Relaxed surfaces of AsSb2Y6Te6Cs3 (P-31m)

Miller indices refer to the conventional cell with roughly a = 7.7 Å, c = 12.3 Å. A slab's termination, or an adsorbate's site, needn't be the most stable one. Unless it was free, the lattice is the bulk crystal's, which may come from another functional.

A (0001) slab (2 As, 6 Cs, 4 Sb, 12 Te and 12 Y atoms), relaxed in r2SCAN+rVV10 with the first 18 atoms held:
36
Lattice="7.6325 0 0 0 13.2198 0 0 0 28.7987" pbc="T T F"
Y 5.168 0 12.676
Y 1.232 2.134 12.676
Y 5.048 4.476 12.676
Y 1.352 6.61 12.676
Y 5.048 8.744 12.676
Y 1.232 11.086 12.676
As 0 0 14.399
Sb 3.816 2.203 14.399
Sb 0 4.407 14.399
As 3.816 6.61 14.399
Sb 0 8.813 14.399
Sb 3.816 11.016 14.399
Y 2.464 0 16.123
Y 6.4 2.134 16.123
Y 2.584 4.476 16.123
Y 6.28 6.61 16.123
Y 2.584 8.744 16.123
Y 6.4 11.086 16.123
Cs 3.844 1.904 8.508
Cs -0.001 4.454 8.52
Cs 0.043 9.075 8.521
Te 6.37 2.217 10.928
Te 2.573 4.377 10.895
Te 6.375 6.632 10.921
Te 2.564 8.824 10.955
Te 6.302 11.043 10.974
Te 2.537 13.173 10.969
Te 1.332 2.277 17.824
Te 5.145 4.32 17.821
Te 1.21 6.628 17.846
Te 5.027 0.019 17.869
Te 5.125 8.816 17.881
Te 1.237 10.997 17.908
Cs 7.603 0.307 20.258
Cs 3.785 6.346 20.253
Cs 3.817 10.97 20.28

A (2-1-12) slab (4 As, 12 Cs, 8 Sb, 24 Te and 24 Y atoms), relaxed in r2SCAN+rVV10:
72
Lattice="13.2198 0 0 0 14.5767 0 0 0 26.901" pbc="T T F"
Te 0 0.227 8.02
Te 4.36 0.233 8.061
Te 8.86 0.233 8.061
Cs 2.202 3.433 8.088
Cs 6.61 3.433 8.086
Cs 11.018 3.433 8.088
Te 4.372 6.539 8.747
Te 8.848 6.539 8.747
Sb 4.397 10.685 8.666
Sb 8.823 10.685 8.666
Y 2.135 12.802 8.741
Y 11.084 12.802 8.741
Y 6.61 12.892 8.699
Te 0 6.506 8.797
As 0 10.703 8.892
Y 2.109 8.699 9.009
Y 11.111 8.699 9.009
Y 6.61 8.62 9.09
Cs 0 1.372 11.604
Cs 4.403 1.377 11.602
Cs 8.817 1.377 11.602
Te 2.24 12.93 11.729
Te 6.61 12.94 11.706
Te 10.98 12.93 11.729
Y 4.461 6.496 11.827
Y 8.759 6.496 11.827
Y 0 10.842 11.823
Y 4.465 10.76 11.841
Y 8.755 10.76 11.841
Te 6.61 4.347 11.944
As 6.61 8.64 11.931
Te 2.221 4.371 11.971
Te 10.999 4.371 11.971
Y 0 6.446 11.972
Sb 2.202 8.638 11.986
Sb 11.018 8.638 11.986
Sb 4.408 6.528 14.915
Sb 8.812 6.528 14.915
Y 6.61 8.72 14.929
Te 4.389 10.795 14.93
Te 8.831 10.795 14.93
As 0 6.526 14.97
Te 0 10.819 14.957
Y 6.61 4.324 15.078
Y 2.145 4.406 15.06
Y 11.075 4.406 15.06
Y 2.149 8.669 15.074
Y 11.071 8.669 15.074
Te 0 2.226 15.195
Te 4.37 2.236 15.172
Te 8.85 2.236 15.172
Cs 2.207 13.788 15.299
Cs 6.61 13.794 15.297
Cs 11.013 13.788 15.299
Y 0 6.546 17.811
Y 4.501 6.467 17.892
Y 8.719 6.467 17.892
As 6.61 4.463 18.009
Te 6.61 8.659 18.104
Y 0 2.274 18.202
Y 4.474 2.364 18.16
Y 8.745 2.364 18.16
Sb 2.213 4.481 18.235
Sb 11.007 4.481 18.235
Te 2.238 8.627 18.154
Te 10.982 8.627 18.154
Te 2.25 0.357 18.84
Te 10.97 0.357 18.84
Cs 0 11.732 18.815
Cs 4.408 11.733 18.813
Cs 8.812 11.733 18.813
Te 6.61 0.362 18.881

A (0001) slab (1 As, 3 Cs, 2 Sb, 6 Te and 6 Y atoms), relaxed in r2SCAN+rVV10 with the first 9 atoms held:
18
Lattice="7.6325 0 0 -3.8162 6.6099 0 0 0 26.0442" pbc="T T F"
As 0 0 11.645
Sb 3.816 2.203 11.645
Sb 0 4.407 11.645
Y 2.464 0 13.368
Y -1.232 2.134 13.368
Y 2.584 4.476 13.368
Te 5.059 0 15.1
Te 1.287 2.229 15.1
Te -2.529 4.381 15.1
Te 2.603 0 8.229
Te -1.302 2.255 8.229
Te 2.515 4.355 8.229
Y 5.178 0 9.822
Y 1.227 2.126 9.822
Y -2.589 4.484 9.822
Cs 0 0 17.595
Cs 3.816 2.203 17.637
Cs 0 4.407 17.637

A (2-1-11) slab (6 As, 18 Cs, 12 Sb, 36 Te and 36 Y atoms), relaxed in r2SCAN+rVV10 with the first 42 atoms held:
108
Lattice="14.5767 0 0 2.5874 23.565 0 0 0 27.3236" pbc="T T F"
Cs 3.292 1.675 11.838
Cs 1.294 5.602 11.838
Cs 13.872 9.53 11.838
Cs 11.874 13.457 11.838
Cs 9.876 17.385 11.838
Cs 7.878 21.312 11.838
Te 12.199 6.207 12.217
Te 6.205 17.989 12.217
Te 14.174 2.296 12.259
Te 10.201 10.106 12.259
Te 8.18 14.078 12.259
Te 4.206 21.888 12.259
Y 7.407 11.185 12.876
Y 15.989 22.967 12.876
Y 11.34 3.375 12.99
Y 9.405 7.179 12.99
Y 5.346 15.158 12.99
Y 3.41 18.962 12.99
Sb 10.58 0.439 13.662
As 8.582 4.366 13.662
Sb 6.584 8.294 13.662
Sb 4.586 12.221 13.662
As 2.587 16.149 13.662
Sb 15.166 20.076 13.662
Y 7.759 1.553 14.333
Y 5.824 5.357 14.333
Y 1.764 13.336 14.333
Y 14.406 17.14 14.333
Y 3.763 9.331 14.448
Y 12.345 21.113 14.448
Te 4.965 2.526 15.107
Te 2.99 6.437 15.065
Te 15.545 10.41 15.065
Te 13.547 14.308 15.107
Te 11.572 18.219 15.065
Te 9.55 22.192 15.065
Cs 1.294 3.13 15.486
Cs 13.872 7.058 15.486
Cs 11.874 10.985 15.486
Cs 9.876 14.913 15.486
Cs 7.878 18.84 15.486
Cs 5.879 22.768 15.486
Cs 4.904 0.049 7.715
Cs 0.873 7.853 7.68
Cs 11.516 15.702 7.716
Te 1.371 0.708 8.407
Te 13.987 4.59 8.447
Te 9.94 12.464 8.372
Te 11.963 8.614 8.478
Te 8.017 16.38 8.482
Te 5.952 20.391 8.451
Y 13.397 1.812 9.444
Y 11.427 5.815 9.375
Y 9.353 9.762 9.444
Y 7.402 13.588 9.442
Y 5.45 17.603 9.373
Y 3.351 21.55 9.442
Sb 8.492 6.798 9.942
Sb 4.503 14.65 9.94
Sb 10.497 2.864 9.975
Sb 2.507 18.581 9.973
As 15.138 22.537 10.14
As 6.562 10.752 10.167
Y 5.852 8.01 10.812
Y 3.927 11.8 10.811
Y 14.429 19.81 10.815
Y 12.517 23.562 10.816
Y 7.844 4.003 10.952
Y 1.862 15.767 10.951
Te 2.958 8.923 11.176
Te 6.994 1.06 11.28
Te 13.559 16.812 11.28
Te 11.573 20.719 11.326
Te 4.999 5.046 11.368
Te 15.605 12.854 11.367
Te 12.187 3.703 16.044
Te 10.141 7.662 15.957
Te 6.171 15.469 15.956
Te 4.175 19.455 16.043
Te 16.76 23.362 15.997
Te 8.211 11.592 16.148
Y 9.308 4.748 16.373
Y 3.326 16.512 16.371
Y 11.317 0.706 16.509
Y 7.243 8.715 16.512
Y 5.318 12.505 16.512
Y 15.817 20.518 16.508
As 4.607 9.763 17.157
As 13.196 21.544 17.184
Sb 15.249 17.652 17.349
Sb 8.663 1.934 17.351
Sb 6.667 5.865 17.384
Sb 2.678 13.717 17.382
Y 3.767 6.928 17.882
Y 1.816 10.753 17.88
Y 14.319 14.7 17.949
Y 12.349 18.703 17.879
Y 10.406 22.53 17.881
Y 5.72 2.912 17.951
Te 3.152 4.135 18.841
Te 13.783 11.901 18.846
Te 5.218 0.124 18.873
Te 11.759 15.925 18.876
Te 9.798 19.807 18.917
Te 1.229 8.051 18.951
Cs 14.23 4.814 19.608
Cs 10.297 12.662 19.643
Cs 6.266 20.466 19.609

A (0001) slab (4 As, 12 Cs, 8 Sb, 24 Te and 24 Y atoms), relaxed in r2SCAN+rVV10:
72
Lattice="7.6325 0 0 0 26.4396 0 0 0 28.7987" pbc="T T F"
Cs 1.145 2.289 8.401
Cs 1.174 15.515 8.366
Cs 0.014 8.423 8.463
Cs 3.82 11.06 8.473
Cs 0.024 21.679 8.456
Cs 3.83 24.324 8.486
Te 6.395 10.902 10.829
Te 6.4 24.145 10.842
Te 6.269 2.152 10.894
Te 2.482 4.333 10.918
Te 6.334 6.44 10.918
Te 2.55 8.731 10.878
Te 2.535 13.201 10.872
Te 6.293 15.367 10.855
Te 2.518 17.558 10.874
Te 6.358 19.675 10.894
Te 2.568 21.975 10.864
Te 2.528 26.436 10.91
Y 4.979 4.367 12.633
Y 1.299 6.513 12.633
Y 5.067 8.639 12.606
Y 1.243 11.024 12.614
Y 5.179 13.169 12.59
Y 1.183 15.327 12.635
Y 5.011 17.588 12.603
Y 1.334 19.724 12.608
Y 5.08 21.843 12.608
Y 1.248 24.224 12.626
Y 5.167 26.372 12.618
Y 1.155 2.095 12.669
Sb 7.62 8.742 14.338
Sb 3.836 10.938 14.291
As 7.628 13.151 14.314
Sb 3.794 15.333 14.333
As 3.804 19.75 14.332
Sb 0.011 21.941 14.326
Sb 3.836 24.149 14.306
As 7.612 26.359 14.348
Sb 3.767 2.12 14.379
Sb 7.556 4.336 14.408
As 3.777 6.526 14.366
Sb 7.601 17.558 14.361
Y 2.588 8.717 16.048
Y 2.481 13.116 16.039
Y 2.609 21.898 16.042
Y 6.338 2.004 16.081
Y 2.51 4.409 16.075
Y 6.207 6.576 16.072
Y 6.42 11.063 16.061
Y 6.363 15.289 16.094
Y 2.563 17.62 16.066
Y 6.243 19.742 16.094
Y 6.422 24.172 16.076
Y 2.464 26.308 16.07
Te 1.227 2.112 17.804
Te 1.173 6.591 17.796
Te 5.128 8.854 17.76
Te 1.285 10.88 17.785
Te 5.077 13.148 17.802
Te 1.294 15.335 17.794
Te 5.021 17.516 17.814
Te 1.24 19.785 17.798
Te 5.131 21.976 17.805
Te 1.286 24.146 17.804
Te 5.073 26.272 17.776
Te 4.989 4.315 17.917
Cs 0.004 4.343 20.234
Cs 3.709 6.989 20.236
Cs 7.557 17.541 20.213
Cs 3.712 1.685 20.278
Cs 2.57 13.011 20.304
Cs 2.621 22.044 20.313
